Relaxed surfaces of CuAgAu2 (P4/mmm)

Miller indices refer to the conventional cell with roughly a = 2.9 Å, c = 7.9 Å. A slab's termination, or an adsorbate's site, needn't be the most stable one. Unless it was free, the lattice is the bulk crystal's, which may come from another functional.

A (102) slab (4 Ag, 8 Au and 4 Cu atoms), relaxed in RPBE:
16
Lattice="2.9438 0 0 0 9.8062 0 0 0 21.6832" pbc="T T F"
Au 1.472 0.569 7.211
Ag 0 3.171 7.257
Au 1.472 5.793 7.386
Cu 0 8.059 7.407
Ag 0 1.392 9.641
Au 1.472 8.598 9.624
Cu 0 6.288 9.653
Au 1.472 3.99 9.766
Au 1.472 6.785 11.917
Cu 0 4.486 12.03
Ag 0 9.383 12.042
Au 1.472 2.177 12.06
Cu 0 2.716 14.276
Au 1.472 4.982 14.297
Ag 0 7.604 14.426
Au 1.472 0.399 14.473

A (102) slab with OH added as an adsorbate (8 Ag, 16 Au, 8 Cu, 1 H and 1 O atoms), relaxed in RPBE with the first 16 atoms held:
34
Lattice="5.8877 0 0 0 9.8062 0 0 0 21.6832" pbc="T T F"
Au 1.472 0.569 5.961
Au 4.416 0.569 5.961
Ag 0 3.171 6.007
Ag 2.944 3.171 6.007
Au 1.472 5.793 6.136
Au 4.416 5.793 6.136
Cu 0 8.059 6.157
Cu 2.944 8.059 6.157
Ag 0 1.392 8.391
Ag 2.944 1.392 8.391
Cu 0 6.288 8.403
Cu 2.944 6.288 8.403
Au 1.472 8.598 8.374
Au 4.416 8.598 8.374
Au 1.472 3.99 8.516
Au 4.416 3.99 8.516
Au 1.472 6.775 10.635
Au 4.416 6.773 10.623
Cu 2.958 4.471 10.744
Cu 5.874 4.471 10.743
Ag 0.003 9.395 10.764
Ag 2.941 9.395 10.764
Au 1.472 2.21 10.92
Au 4.416 2.179 10.894
Au 1.472 4.959 12.974
Au 4.416 5.069 12.954
Au 1.472 0.236 13.236
Au 4.416 0.167 13.188
Cu 0.125 2.612 13.19
Cu 2.818 2.612 13.19
Ag 0.018 7.527 13.18
Ag 2.926 7.527 13.18
O 4.415 2.774 14.4
H 4.415 2.851 15.368

A (102) slab with OH added as an adsorbate (8 Ag, 16 Au, 8 Cu, 1 H and 1 O atoms), relaxed in RPBE with the first 16 atoms held:
34
Lattice="5.8877 0 0 0 9.8062 0 0 0 21.6832" pbc="T T F"
Au 1.472 0.569 5.961
Au 4.416 0.569 5.961
Ag 0 3.171 6.007
Ag 2.944 3.171 6.007
Au 1.472 5.793 6.136
Au 4.416 5.793 6.136
Cu 0 8.059 6.157
Cu 2.944 8.059 6.157
Ag 0 1.392 8.391
Ag 2.944 1.392 8.391
Cu 0 6.288 8.403
Cu 2.944 6.288 8.403
Au 1.472 8.598 8.374
Au 4.416 8.598 8.374
Au 1.472 3.99 8.516
Au 4.416 3.99 8.516
Cu 2.967 4.516 10.721
Cu 5.864 4.516 10.721
Au 1.472 6.783 10.663
Au 4.416 6.841 10.739
Au 1.472 2.202 10.808
Au 4.416 2.181 10.781
Ag 0.007 9.386 10.803
Ag 2.937 9.386 10.803
Au 1.472 4.813 12.935
Cu 3.007 2.645 13.05
Cu 5.825 2.645 13.05
Au 4.416 4.896 12.993
Au 4.416 0.358 13.22
Au 1.472 0.474 13.214
Ag 2.982 7.531 13.22
Ag 5.849 7.531 13.22
O 1.472 7.443 14.891
H 1.472 8.275 15.395

A (102) slab with OH added as an adsorbate (8 Ag, 16 Au, 8 Cu, 1 H and 1 O atoms), relaxed in RPBE with the first 16 atoms held:
34
Lattice="5.8877 0 0 0 9.8062 0 0 0 21.6832" pbc="T T F"
Au 1.472 0.569 5.961
Au 4.416 0.569 5.961
Ag 0 3.171 6.007
Ag 2.944 3.171 6.007
Au 1.472 5.793 6.136
Au 4.416 5.793 6.136
Cu 0 8.059 6.157
Cu 2.944 8.059 6.157
Ag 0 1.392 8.391
Ag 2.944 1.392 8.391
Cu 0 6.288 8.403
Cu 2.944 6.288 8.403
Au 1.472 8.598 8.374
Au 4.416 8.598 8.374
Au 1.472 3.99 8.516
Au 4.416 3.99 8.516
Au 1.472 6.747 10.638
Au 4.416 6.747 10.638
Cu 2.944 4.437 10.753
Cu 0 4.464 10.75
Ag 0 9.358 10.778
Ag 2.944 9.373 10.766
Au 1.444 2.169 10.884
Au 4.443 2.169 10.884
Au 1.488 4.902 12.991
Au 4.4 4.902 12.991
Cu 2.944 2.597 13.068
Au 1.49 0.212 13.201
Au 4.397 0.212 13.201
Cu 0 2.586 13.231
Ag 0 7.48 13.163
Ag 2.944 7.476 13.173
O 0 2.501 15.096
H 0 3.389 15.493
